Relaxed structures from a DFT study of O on N's site in a stack of monoclinic HfO2(001) between TaN(001) electrodes

They can include metastable forms and reference structures, such as a clean host or a free molecule. Learned potentials proposed many of the starting structures, and made any amorphous part.

A periodic cell (Hf60N64O121Ta65), relaxed in r2SCAN:
310
Lattice="11.465 0 0 0.1213 11.555 0 -0.4724 -0.1275 27.6599" pbc="T T T"
Ta 8.807 2.349 0.044
N 3.863 3.553 0.006
Ta 7.63 6.777 0.04
Ta 5.335 8.239 -0.003
N 7.38 9.018 0.002
Ta 2.674 10.198 0.038
Ta 6.739 11.221 -0.001
Ta 11.369 0.106 0.06
Ta 1.749 3.27 0.09
Ta 5.977 3.814 0.108
Ta 10.247 4.7 0.138
Ta 0.958 7.456 0.146
Ta 9.69 9.312 0.11
N 9.287 11.527 0.109
N 8.104 4.442 0.169
N 0.958 5.253 0.162
Ta 3.173 5.744 0.244
N 3.08 7.932 0.255
Ta 6.208 1.69 1.976
Ta 5.815 6.427 2.027
Ta 9.95 7.345 2.031
Ta 0.316 9.756 2.032
N 11.407 0.504 2.126
Ta 2.157 0.713 2.122
Ta 10.699 2.681 2.057
Ta 4.628 10.751 2.062
N 6.938 11.119 2.144
Ta 9.238 0.102 2.239
N 8.399 2.07 2.188
N 1.474 3.033 2.195
Ta 3.616 3.726 2.2
N 6.001 4.004 2.227
N 10.356 4.985 2.225
N 7.963 6.613 2.166
N 5.177 8.548 2.17
Ta 7.44 8.848 2.195
N 2.507 9.971 2.198
N 4.113 1.487 2.3
Ta 8.22 4.218 2.342
Ta 1.155 5.313 2.304
N 3.9 5.847 2.265
N 0.599 7.57 2.308
Ta 2.77 7.7 2.273
N 9.557 9.528 2.317
N 4.668 10.498 4.235
Ta 11.13 0.428 4.311
N 1.933 1.001 4.322
N 6.344 1.831 4.284
N 10.912 2.593 4.32
N 3.93 3.568 4.333
Ta 10.127 4.534 4.298
N 8.081 5.023 4.295
N 5.625 6.263 4.349
Ta 7.81 7.034 4.302
N 10.004 7.331 4.315
N 7.517 9.281 4.27
N 0.491 9.737 4.256
Ta 2.562 10.464 4.304
N 8.827 0.069 4.448
Ta 8.552 2.206 4.411
Ta 1.719 3.29 4.355
Ta 6.214 3.966 4.353
N 0.654 5.169 4.351
Ta 3.367 5.764 4.38
O 3.248 8.057 4.391
Ta 5.449 8.442 4.353
Ta 9.765 9.614 4.424
Ta 4.233 1.209 4.492
Ta 0.669 7.338 4.473
Ta 6.717 11.24 4.45
Ta 8.171 4.327 6.297
N 10.354 4.713 6.415
Ta 1.039 5.208 6.442
N 8.014 6.687 6.441
Ta 7.3 8.816 6.361
N 2.506 10.109 6.418
N 0.024 0.689 6.477
Ta 2.251 0.82 6.515
Ta 10.549 2.549 6.549
N 1.463 3.041 6.489
Ta 3.594 3.868 6.481
N 5.982 4.047 6.517
N 3.804 6.014 6.513
Ta 10.128 6.917 6.526
Ta 2.681 7.813 6.537
N 0.553 8.006 6.508
N 5.038 8.484 6.487
N 9.529 9.341 6.539
Ta 0.223 10.059 6.455
Ta 4.709 10.642 6.479
N 7.073 11.02 6.548
Ta 6.275 1.598 6.575
N 4.152 1.863 6.571
N 8.357 2.212 6.643
Ta 5.827 6.355 6.63
Ta 9.07 0.05 6.669
N 8.143 4.45 8.512
Ta 10.181 4.968 8.543
Ta 3.045 5.851 8.529
Ta 0.596 7.222 8.513
Ta 2.122 10.369 8.549
Ta 11.16 0.518 8.589
Ta 4.318 0.908 8.564
Ta 1.912 3.213 8.585
N 3.876 3.817 8.612
Ta 6.033 4.229 8.636
Ta 5.446 8.372 8.57
N 7.415 8.86 8.572
Ta 9.616 9.481 8.63
N 0.143 9.796 8.633
N 4.766 10.38 8.582
Ta 6.957 11.107 8.647
N 2.055 1.016 8.663
Ta 7.722 6.627 8.651
N 9.897 7.172 8.662
N 2.619 8.114 8.706
Ta 8.474 1.957 8.751
N 10.516 2.746 8.784
N 0.957 5.091 8.768
N 6.296 1.77 8.852
N 5.451 6.234 8.925
N 9.012 -0.031 9.01
O 10.071 5.045 10.584
O 5.114 8.253 10.609
O 1.752 10.199 10.633
O 4.203 0.071 10.684
O 0.022 1.272 10.655
O 2.376 3.075 10.666
O 6.33 4.205 10.738
O 3.158 6.161 10.695
O 0.447 7.401 10.655
O 9.491 8.925 10.661
O 6.878 10.688 10.665
Hf 2.292 8.161 10.798
O 7.694 6.701 10.858
Hf 10.517 3.104 11.027
Hf 5.748 6.211 11.131
Hf 9.952 6.957 11.456
Hf 3.405 1.608 11.556
Hf 5.103 10.015 11.627
Hf 7.174 2.585 11.704
Hf 8.436 10.121 11.818
Hf 2.507 4.685 11.937
Hf 0.546 11.332 11.886
O 5.215 2.162 12.185
O 0.523 4.313 12.228
O 9.986 11.268 12.192
O 3.354 9.033 12.309
O 9.177 2.798 12.614
O 4.473 5.015 12.713
O 2.185 0.477 12.751
O 6.742 9.651 12.944
O 7.548 0.645 12.999
O 9.723 5.523 13.116
O 5.667 7.187 13.058
O 2.976 2.957 13.207
O 9.036 8.397 13.167
O 0.839 9.72 13.172
O -0.053 1.212 13.549
O 6.903 3.655 13.459
O 2.194 6.017 13.491
O 4.627 10.885 13.473
Hf 0.15 5.553 13.926
Hf 9.411 0.931 13.953
Hf 4.909 3.279 14.012
Hf 2.727 10.104 14.003
Hf 7.213 7.9 14.118
Hf 8.634 4.287 14.338
Hf 4.061 6.515 14.31
Hf 10.901 8.761 14.295
Hf 6.388 11.263 14.445
Hf 1.62 1.913 14.458
O 9.889 10.61 14.7
O 0.774 3.73 14.847
O 7.715 6.075 14.799
O 3.261 8.357 14.826
O 5.435 1.528 14.887
O 9.488 2.557 15.33
O 4.965 4.891 15.348
O 0.357 7.17 15.329
O 2.586 0.241 15.383
O 7.244 9.516 15.422
O 7.949 0.506 15.665
O 3.414 2.81 15.738
O 10.269 5.089 15.655
O 5.739 7.434 15.697
O 1.22 9.698 15.664
O 9.77 8.469 16.106
O 7.511 3.916 16.185
O 2.977 6.195 16.153
O 5.274 10.862 16.206
O 0.638 1.605 16.277
Hf 11.188 3.42 16.62
Hf 6.611 5.718 16.621
Hf 2.068 8.013 16.571
Hf 8.972 10.347 16.581
Hf 4.281 1.138 16.66
Hf 8.002 2.14 17.032
Hf 10.333 6.724 16.993
Hf 5.794 9.066 17.046
Hf 1.267 11.322 17.015
Hf 3.442 4.448 17.052
O 10.708 11.086 17.334
O 8.336 6.389 17.429
O 3.792 8.709 17.439
O 6.022 1.754 17.518
O 1.458 4.081 17.478
O 0.762 7.007 17.939
O 3.008 0.089 18.005
O 9.898 2.382 18.008
O 5.343 4.708 18.017
O 7.682 9.331 17.965
O 1.515 9.465 18.227
O 8.315 0.248 18.255
O 10.638 4.838 18.277
O 6.088 7.163 18.334
O 3.767 2.564 18.377
O 9.975 7.69 18.837
O 0.762 0.796 18.927
O 7.649 3.18 18.885
O 3.079 5.499 18.858
O 5.42 10.137 18.855
Hf 10.221 0.506 19.213
Hf 7.98 7.424 19.246
Hf 3.412 9.775 19.197
Hf 5.651 2.847 19.325
Hf 1.063 5.167 19.262
Hf 0.253 8.434 19.583
Hf 7.153 10.831 19.607
Hf 2.465 1.593 19.718
Hf 9.404 3.828 19.674
Hf 4.813 6.126 19.702
O 10.589 10.133 19.823
O 8.474 5.626 20.105
O 3.974 7.976 20.077
O 6.217 1.12 20.22
O 1.577 3.426 20.19
O 1.187 6.805 20.526
O 7.994 9.126 20.5
O 3.52 11.45 20.595
O 10.29 2.147 20.66
O 5.713 4.466 20.675
O 1.954 9.37 20.749
O 8.72 0.111 20.857
O 10.989 4.739 20.898
O 6.529 6.995 21.014
O 4.201 2.453 21.076
O 1.506 1.323 21.55
O 3.637 5.766 21.505
O 10.688 8.114 21.501
O 6.11 10.548 21.481
O 8.27 3.441 21.619
Hf 9.713 9.862 21.74
Hf 2.752 7.622 21.772
Hf 0.435 3.07 21.933
Hf 7.396 5.249 21.907
Hf 5.121 0.814 22.034
O 0.043 10.852 22.129
Hf 2.132 10.985 22.12
Hf 6.451 8.741 22.161
Hf 8.72 1.578 22.267
Hf 10.833 6.283 22.436
Hf 4.212 4.125 22.501
O 4.518 8.174 22.752
O 8.894 6.005 22.983
O 8.314 8.905 22.983
O 6.839 1.362 23.091
O 2.257 3.416 23.071
O 1.495 6.699 23.2
O 2.28 9.123 23.249
O 4 11.178 23.192
O 5.918 5.041 23.293
O 10.45 2.016 23.353
O -0.004 4.511 23.378
O 9.176 11.295 23.429
O 4.542 2.221 23.737
O 1.583 0.441 24.046
Hf -0.385 -0.05 24.07
O 6.155 9.463 24.087
O 10.805 7.107 24.304
O 3.583 5.074 24.377
Hf 4.101 9.388 24.405
O -0.307 9.642 24.492
Hf 1.587 5.033 24.567
Hf 7.965 10.111 24.649
Hf 2.727 1.886 24.72
Hf 1.056 8.282 24.715
Hf 6.133 1.846 25.221
Hf 5.311 5.794 25.331
Hf 9.215 6.701 25.438
Hf 10.209 2.747 25.525
O 1.232 3.136 25.529
O 8.231 2.253 25.557
O 7.22 6.418 25.554
O 4.576 7.776 25.56
O 6.783 11.406 25.626
O 5.736 3.795 25.719
O 9.867 4.751 25.68
O 8.919 8.812 25.715
O 2.423 9.533 25.679
O 10.656 0.677 25.809
O 1.449 6.575 25.901
N 0.002 9.408 27.408
N 6.109 1.663 27.463
N 5.02 5.864 27.506
N 9.484 6.856 27.541
N 4.318 10.416 27.502
N 1.574 0.741 27.606
Ta 3.821 1.191 27.601
N 10.567 2.52 27.582

A periodic cell (Hf60N64O121Ta65), relaxed in r2SCAN:
310
Lattice="11.465 0 0 0.1213 11.555 0 -0.4724 -0.1275 27.6599" pbc="T T T"
Ta 11.391 0.097 0.049
Ta 8.815 2.337 0.044
Ta 2.666 10.25 0.018
Ta 6.75 11.195 0.001
Ta 1.803 3.257 0.101
Ta 5.997 3.796 0.073
Ta 3.274 5.774 0.091
Ta 7.579 6.782 0.056
N 3.143 8.018 0.136
Ta 9.709 9.343 0.129
N 9.307 11.529 0.09
N 8.112 4.444 0.166
Ta 10.235 4.697 0.165
Ta 1.063 7.435 0.151
N 1.058 5.255 0.26
Ta 6.188 1.723 1.958
Ta 5.663 6.39 2.001
Ta 0.271 9.65 2.049
N 11.402 0.451 2.106
Ta 2.14 0.727 2.147
Ta 10.687 2.674 2.066
Ta 3.68 3.637 2.082
Ta 9.883 7.326 2.088
Ta 2.787 7.875 2.147
Ta 4.617 10.763 2.068
N 6.906 11.124 2.136
Ta 9.226 0.11 2.235
N 8.38 2.059 2.188
N 1.46 3.06 2.222
N 5.928 4.038 2.213
N 10.315 4.947 2.233
N 3.579 5.815 2.209
N 7.84 6.545 2.168
N 5.095 8.548 2.167
Ta 7.402 8.811 2.173
N 2.458 10.029 2.199
N 4.102 1.451 2.337
Ta 8.152 4.215 2.338
N 0.566 7.467 2.325
N 9.473 9.528 2.306
Ta 1.336 5.359 2.403
N 4.628 10.491 4.247
Ta 11.099 0.405 4.283
N 1.883 1.011 4.329
N 6.287 1.818 4.269
N 10.828 2.571 4.324
N 3.845 3.554 4.305
Ta 10.068 4.54 4.285
N 8.002 5.006 4.304
N 5.535 6.257 4.321
Ta 7.728 7.007 4.296
N 9.97 7.284 4.314
N 7.452 9.256 4.253
N 0.465 9.694 4.254
Ta 2.52 10.469 4.334
N 8.796 0.06 4.446
Ta 8.511 2.205 4.409
Ta 1.683 3.281 4.384
Ta 6.155 3.937 4.356
N 0.582 5.118 4.351
Ta 3.328 5.746 4.429
O 3.056 8.065 4.396
Ta 5.392 8.431 4.353
Ta 9.734 9.599 4.395
Ta 6.697 11.229 4.432
Ta 4.186 1.187 4.506
Ta 0.705 7.296 4.496
Ta 8.124 4.307 6.293
N 10.299 4.724 6.407
N 7.977 6.681 6.435
Ta 7.246 8.807 6.358
Ta 0.179 10.044 6.437
N 2.46 10.104 6.444
N -0.091 0.675 6.48
Ta 2.197 0.824 6.527
N 1.409 3.024 6.496
Ta 3.558 3.856 6.506
N 5.93 4.038 6.518
Ta 1.002 5.198 6.46
N 3.758 6.012 6.542
Ta 10.104 6.916 6.508
N 0.521 7.998 6.52
N 4.981 8.483 6.479
N 9.488 9.342 6.517
Ta 4.66 10.645 6.49
N 7.019 11.01 6.532
Ta 6.232 1.586 6.562
N 4.106 1.853 6.58
N 8.322 2.194 6.633
Ta 10.511 2.569 6.559
Ta 5.782 6.35 6.638
Ta 2.646 7.814 6.562
Ta 9.039 0.047 6.681
N 8.111 4.436 8.508
Ta 10.156 4.957 8.543
Ta 3.009 5.848 8.545
Ta 0.562 7.218 8.519
Ta 11.136 0.505 8.604
Ta 4.284 0.899 8.57
Ta 1.88 3.206 8.594
N 3.843 3.82 8.634
Ta 5.993 4.228 8.639
Ta 7.695 6.609 8.641
N 9.864 7.163 8.646
Ta 5.419 8.367 8.567
N 7.392 8.848 8.572
Ta 9.56 9.467 8.618
N 0.096 9.787 8.62
Ta 2.068 10.375 8.558
N 4.758 10.378 8.582
Ta 6.958 11.095 8.642
N 2.024 1.016 8.676
Ta 8.436 1.959 8.745
N 2.59 8.118 8.73
N 6.256 1.742 8.834
N 10.482 2.739 8.792
N 0.92 5.084 8.782
N 5.421 6.231 8.924
N 9.007 -0.025 9.021
O 10.037 5.042 10.585
O 5.128 8.247 10.613
O 1.713 10.19 10.636
O 4.173 0.056 10.683
O 0 1.267 10.658
O 2.354 3.066 10.674
O 6.306 4.194 10.734
O 3.131 6.166 10.707
O 0.403 7.398 10.657
O 9.459 8.915 10.655
O 6.86 10.693 10.663
Hf 2.247 8.157 10.811
O 7.675 6.688 10.851
Hf 10.495 3.105 11.024
Hf 5.731 6.208 11.133
Hf 9.925 6.952 11.461
Hf 3.393 1.603 11.555
Hf 5.091 10.007 11.624
Hf 7.16 2.582 11.71
Hf 8.42 10.12 11.812
Hf 2.491 4.678 11.939
Hf 0.527 11.335 11.896
O 5.203 2.152 12.186
O 0.506 4.315 12.225
O 9.971 11.262 12.195
O 3.339 9.032 12.3
O 9.164 2.792 12.618
O 4.461 5.01 12.712
O 2.175 0.472 12.753
O 6.733 9.646 12.941
O 7.536 0.643 12.999
O 9.709 5.517 13.118
O 5.656 7.181 13.058
O 2.965 2.951 13.207
O 9.026 8.391 13.165
O 0.83 9.712 13.171
O 6.891 3.655 13.46
O 2.183 6.01 13.496
O 4.618 10.876 13.474
O -0.063 1.204 13.555
Hf 0.138 5.55 13.926
Hf 9.398 0.926 13.955
Hf 4.897 3.274 14.012
Hf 2.718 10.099 14.001
Hf 7.203 7.896 14.115
Hf 8.625 4.281 14.34
Hf 4.052 6.508 14.31
Hf 10.893 8.753 14.295
Hf 6.379 11.257 14.443
Hf 1.613 1.907 14.459
O 9.883 10.604 14.699
O 0.766 3.723 14.843
O 7.707 6.071 14.797
O 3.254 8.351 14.819
O 5.428 1.523 14.885
O 9.482 2.552 15.332
O 4.96 4.885 15.349
O 0.353 7.165 15.331
O 2.583 0.236 15.383
O 7.239 9.511 15.42
O 7.944 0.502 15.664
O 3.409 2.806 15.735
O 10.264 5.085 15.655
O 5.733 7.43 15.695
O 1.217 9.695 15.663
O 9.768 8.465 16.107
O 7.509 3.913 16.187
O 2.976 6.193 16.155
O 5.273 10.859 16.207
O 0.636 1.601 16.279
Hf 11.187 3.417 16.619
Hf 6.609 5.717 16.619
Hf 2.065 8.01 16.57
Hf 8.971 10.343 16.579
Hf 4.279 1.135 16.658
Hf 8.003 2.136 17.032
Hf 10.334 6.72 16.993
Hf 5.793 9.062 17.044
Hf 1.267 11.317 17.015
Hf 3.442 4.443 17.051
O 10.707 11.08 17.333
O 8.336 6.389 17.422
O 3.791 8.711 17.431
O 6.022 1.751 17.514
O 1.457 4.079 17.474
O 0.765 7.003 17.939
O 3.009 0.086 18.004
O 9.901 2.378 18.009
O 5.346 4.704 18.017
O 7.684 9.326 17.964
O 1.516 9.461 18.226
O 8.318 0.245 18.254
O 10.64 4.834 18.274
O 6.088 7.161 18.326
O 3.769 2.56 18.371
O 9.978 7.686 18.838
O 0.764 0.79 18.925
O 7.653 3.173 18.884
O 3.082 5.491 18.856
O 5.424 10.131 18.855
Hf 10.225 0.5 19.213
Hf 7.982 7.423 19.239
Hf 3.415 9.771 19.195
Hf 5.654 2.843 19.32
Hf 1.065 5.163 19.261
Hf 0.258 8.428 19.585
Hf 7.158 10.827 19.605
Hf 2.47 1.586 19.714
Hf 9.411 3.82 19.67
Hf 4.817 6.121 19.697
O 10.598 10.129 19.826
O 8.476 5.618 20.087
O 3.971 7.968 20.064
O 6.222 1.115 20.213
O 1.579 3.419 20.183
O 1.195 6.8 20.526
O 8.004 9.123 20.498
O 3.527 11.444 20.593
O 10.299 2.141 20.66
O 5.719 4.46 20.676
O 1.959 9.367 20.748
O 8.728 0.107 20.861
O 10.994 4.738 20.899
O 6.54 6.993 21
O 4.207 2.446 21.064
O 1.513 1.317 21.543
O 3.646 5.763 21.497
O 10.701 8.111 21.508
O 6.12 10.546 21.478
O 8.283 3.436 21.617
Hf 9.724 9.858 21.742
Hf 2.758 7.619 21.769
Hf 0.442 3.063 21.929
Hf 7.421 5.251 21.892
Hf 5.131 0.812 22.027
O 0.051 10.85 22.138
Hf 2.139 10.982 22.121
Hf 6.468 8.738 22.153
Hf 8.741 1.575 22.271
Hf 10.849 6.28 22.449
Hf 4.234 4.121 22.481
O 4.531 8.179 22.729
O 8.914 6.009 22.962
O 8.329 8.901 22.983
O 6.856 1.354 23.086
O 2.274 3.413 23.056
O 1.51 6.694 23.204
O 2.29 9.113 23.248
O 4.01 11.182 23.188
O 5.942 5.059 23.279
O 10.468 2.011 23.355
O 0.008 4.502 23.377
O 9.192 11.29 23.441
O 4.563 2.221 23.723
O 1.594 0.45 24.038
Hf -0.371 -0.058 24.081
O 6.169 9.46 24.074
O 3.616 5.065 24.341
O 10.836 7.085 24.339
Hf 4.115 9.388 24.389
Hf 1.62 5.009 24.545
O -0.271 9.632 24.501
Hf 7.975 10.104 24.649
Hf 2.746 1.888 24.712
Hf 1.085 8.269 24.738
Hf 6.168 1.841 25.205
Hf 5.346 5.786 25.281
Hf 10.239 2.761 25.538
O 1.239 3.13 25.517
Hf 9.252 6.721 25.504
O 4.601 7.77 25.523
O 8.262 2.253 25.55
O 7.258 6.422 25.58
O 6.783 11.395 25.619
O 5.789 3.796 25.687
O 9.921 4.77 25.717
O 8.947 8.827 25.73
O 2.439 9.584 25.654
O 10.693 0.692 25.82
O 1.551 6.527 25.91
N 6.118 1.634 27.442
N 0.011 9.404 27.428
N 3.425 3.464 27.5
N 5.022 5.857 27.466
N 4.331 10.47 27.499
N 1.567 0.805 27.621
Ta 3.805 1.246 27.567
N 10.578 2.55 27.594
N 9.45 6.869 27.604
Ta 4.832 8.116 27.641
N 6.894 8.905 27.653

A periodic cell (Hf60N64O121Ta65), relaxed in r2SCAN:
310
Lattice="11.465 0 0 0.1213 11.555 0 -0.4724 -0.1275 27.6599" pbc="T T T"
Ta 8.812 2.356 0.041
N 7.369 9.023 0
Ta 2.722 10.268 0.019
Ta 6.773 11.207 -0.002
Ta 11.321 0.09 0.051
Ta 1.796 3.238 0.109
Ta 5.97 3.799 0.07
Ta 3.265 5.816 0.091
Ta 7.583 6.77 0.062
Ta 1.063 7.446 0.149
N 3.149 8.047 0.114
Ta 9.69 9.349 0.132
N 9.265 11.545 0.084
N 8.107 4.449 0.169
Ta 10.239 4.702 0.166
N 1.064 5.244 0.258
Ta 6.181 1.724 1.955
Ta 5.658 6.386 1.998
N 11.388 0.445 2.1
Ta 2.14 0.724 2.141
Ta 10.68 2.675 2.062
Ta 3.668 3.649 2.094
Ta 9.897 7.328 2.102
Ta 2.792 7.893 2.129
Ta 0.232 9.628 2.065
Ta 4.605 10.748 2.052
N 6.89 11.13 2.138
Ta 9.211 0.109 2.232
N 8.376 2.063 2.186
N 1.446 3.046 2.226
N 5.922 4.039 2.211
N 10.309 4.947 2.234
N 3.573 5.828 2.216
N 7.843 6.556 2.172
N 5.08 8.547 2.167
Ta 7.379 8.805 2.178
N 2.423 10.041 2.193
N 4.098 1.441 2.327
Ta 8.145 4.218 2.339
N 0.581 7.454 2.323
N 9.426 9.527 2.298
Ta 1.337 5.338 2.4
N 4.618 10.497 4.236
Ta 11.095 0.394 4.273
N 1.876 1.004 4.325
N 6.277 1.819 4.263
N 10.811 2.562 4.323
N 3.839 3.551 4.31
Ta 10.06 4.541 4.287
N 7.992 5.005 4.304
N 0.576 5.108 4.348
N 5.527 6.26 4.32
Ta 7.71 7.004 4.298
N 9.965 7.274 4.312
N 7.438 9.255 4.256
N 0.46 9.678 4.257
Ta 2.507 10.462 4.337
N 8.793 0.057 4.444
Ta 8.503 2.207 4.407
Ta 1.676 3.271 4.384
Ta 6.148 3.935 4.357
Ta 3.32 5.742 4.428
O 3.024 8.062 4.397
Ta 5.38 8.433 4.354
Ta 9.724 9.589 4.382
Ta 6.69 11.23 4.449
Ta 4.178 1.186 4.505
Ta 0.719 7.284 4.494
Ta 8.12 4.305 6.292
N 10.294 4.726 6.407
N 7.975 6.681 6.436
Ta 7.239 8.806 6.36
Ta 0.169 10.041 6.43
N 2.452 10.102 6.448
N 11.358 0.666 6.478
Ta 2.198 0.823 6.522
N 1.403 3.018 6.496
Ta 3.552 3.852 6.51
N 5.927 4.037 6.519
Ta 0.999 5.191 6.458
N 3.754 6.004 6.538
Ta 10.107 6.916 6.501
N 0.523 7.994 6.515
N 4.968 8.479 6.48
N 9.483 9.34 6.509
Ta 4.651 10.638 6.489
N 7.015 11.008 6.54
Ta 6.232 1.584 6.556
N 4.107 1.852 6.581
N 8.322 2.188 6.629
Ta 10.51 2.57 6.562
Ta 5.777 6.348 6.635
Ta 2.646 7.808 6.57
Ta 9.04 0.046 6.68
N 8.112 4.433 8.506
Ta 10.158 4.952 8.541
Ta 3.009 5.847 8.547
Ta 0.56 7.217 8.517
Ta 11.141 0.496 8.606
Ta 4.286 0.896 8.567
Ta 1.878 3.203 8.595
N 3.843 3.817 8.636
Ta 5.992 4.228 8.64
Ta 7.692 6.603 8.639
N 9.861 7.159 8.638
Ta 5.416 8.365 8.569
N 7.39 8.842 8.573
Ta 9.555 9.463 8.614
N 0.093 9.777 8.614
Ta 2.064 10.374 8.561
N 4.758 10.377 8.584
Ta 6.962 11.089 8.643
N 2.029 1.014 8.673
Ta 8.436 1.961 8.744
N 2.59 8.116 8.735
N 6.257 1.732 8.826
N 10.488 2.737 8.794
N 0.92 5.082 8.782
N 5.419 6.23 8.924
N 9.013 -0.022 9.017
O 10.038 5.04 10.584
O 5.136 8.245 10.615
O 1.713 10.188 10.635
O 4.177 0.057 10.683
O 0.006 1.264 10.655
O 2.358 3.062 10.675
O 6.306 4.19 10.733
O 3.13 6.165 10.709
O 0.399 7.396 10.655
O 9.459 8.912 10.652
O 6.863 10.693 10.662
Hf 2.245 8.152 10.813
O 7.678 6.684 10.851
Hf 10.497 3.103 11.019
Hf 5.734 6.207 11.134
Hf 9.926 6.95 11.462
Hf 3.396 1.601 11.559
Hf 5.093 10.006 11.624
Hf 7.164 2.58 11.713
Hf 8.424 10.117 11.809
Hf 2.493 4.675 11.939
Hf 0.528 11.334 11.897
O 5.207 2.151 12.188
O 0.509 4.315 12.225
O 9.973 11.262 12.193
O 3.341 9.032 12.297
O 9.168 2.791 12.617
O 4.464 5.009 12.713
O 2.177 0.47 12.754
O 6.736 9.646 12.94
O 7.538 0.644 12.998
O 9.712 5.517 13.118
O 5.659 7.18 13.059
O 2.968 2.95 13.208
O 9.029 8.391 13.163
O 0.832 9.71 13.17
O 6.894 3.657 13.46
O 2.186 6.009 13.495
O 4.621 10.876 13.473
O -0.061 1.204 13.553
Hf 0.142 5.55 13.925
Hf 9.4 0.927 13.954
Hf 4.9 3.275 14.013
Hf 2.721 10.099 14
Hf 7.206 7.896 14.115
Hf 8.629 4.282 14.34
Hf 4.055 6.508 14.31
Hf 10.896 8.752 14.294
Hf 6.382 11.257 14.442
Hf 1.615 1.907 14.459
O 9.886 10.605 14.697
O 0.77 3.724 14.843
O 7.711 6.072 14.796
O 3.257 8.351 14.818
O 5.431 1.524 14.884
O 9.486 2.552 15.331
O 4.963 4.886 15.35
O 0.357 7.165 15.331
O 2.586 0.236 15.383
O 7.243 9.512 15.419
O 7.948 0.503 15.662
O 3.412 2.807 15.735
O 10.268 5.085 15.654
O 5.736 7.431 15.694
O 1.221 9.695 15.661
O 9.771 8.466 16.105
O 7.512 3.914 16.186
O 2.979 6.193 16.155
O 5.276 10.86 16.206
O 0.638 1.602 16.278
Hf 11.191 3.419 16.619
Hf 6.613 5.718 16.618
Hf 2.069 8.011 16.569
Hf 8.975 10.344 16.577
Hf 4.283 1.136 16.657
Hf 8.007 2.137 17.031
Hf 10.339 6.721 16.993
Hf 5.796 9.063 17.043
Hf 1.271 11.317 17.014
Hf 3.446 4.444 17.051
O 10.711 11.081 17.331
O 8.341 6.39 17.421
O 3.795 8.712 17.43
O 6.026 1.753 17.513
O 1.461 4.08 17.474
O 0.769 7.004 17.939
O 3.013 0.087 18.003
O 9.905 2.379 18.008
O 5.35 4.705 18.017
O 7.687 9.328 17.962
O 1.52 9.462 18.224
O 8.322 0.246 18.252
O 10.645 4.836 18.274
O 6.092 7.163 18.325
O 3.773 2.562 18.37
O 9.982 7.69 18.835
O 0.768 0.793 18.922
O 7.658 3.174 18.883
O 3.086 5.493 18.856
O 5.428 10.133 18.853
Hf 10.228 0.503 19.21
Hf 7.986 7.425 19.237
Hf 3.419 9.773 19.194
Hf 5.658 2.845 19.318
Hf 1.07 5.165 19.261
Hf 0.262 8.429 19.584
Hf 7.162 10.829 19.603
Hf 2.473 1.587 19.713
Hf 9.416 3.823 19.67
Hf 4.822 6.124 19.697
O 10.606 10.134 19.826
O 8.48 5.62 20.084
O 3.976 7.97 20.063
O 6.226 1.117 20.21
O 1.584 3.421 20.184
O 1.2 6.802 20.526
O 8.008 9.126 20.495
O 3.53 11.447 20.592
O 10.304 2.144 20.659
O 5.724 4.462 20.676
O 1.963 9.369 20.746
O 8.733 0.111 20.857
O 11 4.74 20.899
O 6.545 6.996 20.997
O 4.211 2.448 21.062
O 1.513 1.317 21.542
O 3.652 5.766 21.496
O 10.706 8.113 21.505
O 6.125 10.548 21.475
O 8.289 3.439 21.615
Hf 9.729 9.862 21.738
Hf 2.763 7.621 21.768
Hf 0.446 3.066 21.93
Hf 7.428 5.255 21.89
Hf 5.137 0.815 22.025
O 0.056 10.841 22.146
Hf 2.143 10.983 22.12
Hf 6.474 8.741 22.15
Hf 8.747 1.578 22.269
Hf 4.24 4.124 22.48
Hf 10.856 6.284 22.451
O 4.538 8.182 22.726
O 8.921 6.011 22.957
O 8.336 8.903 22.98
O 6.862 1.358 23.081
O 2.279 3.413 23.056
O 1.518 6.696 23.206
O 2.296 9.115 23.244
O 4.013 11.189 23.186
O 5.949 5.064 23.278
O 10.473 2.014 23.354
O 0.014 4.505 23.379
O 9.201 11.291 23.435
O 4.57 2.227 23.719
O 1.596 0.456 24.038
Hf -0.365 -0.057 24.086
O 6.176 9.467 24.069
O 3.622 5.068 24.339
O 10.842 7.094 24.338
Hf 4.122 9.394 24.385
Hf 1.627 5.011 24.546
O -0.256 9.64 24.53
Hf 7.981 10.111 24.644
Hf 2.751 1.893 24.707
Hf 1.097 8.271 24.742
Hf 6.169 1.849 25.203
Hf 5.354 5.792 25.277
O 8.261 2.268 25.548
Hf 10.24 2.769 25.536
O 1.246 3.132 25.52
Hf 9.262 6.731 25.513
O 4.614 7.775 25.52
O 7.269 6.423 25.582
O 2.456 9.596 25.644
O 6.793 11.406 25.61
O 5.783 3.803 25.689
O 9.924 4.779 25.718
O 8.947 8.836 25.733
O 10.673 0.692 25.821
O 1.557 6.528 25.913
N 6.121 1.646 27.44
N 3.402 3.474 27.519
N 5.018 5.862 27.461
N 0.034 9.44 27.47
N 4.36 10.485 27.473
N 1.564 0.793 27.623
Ta 3.819 1.245 27.559
N 10.576 2.552 27.59
N 9.455 6.877 27.615
Ta 4.837 8.117 27.637
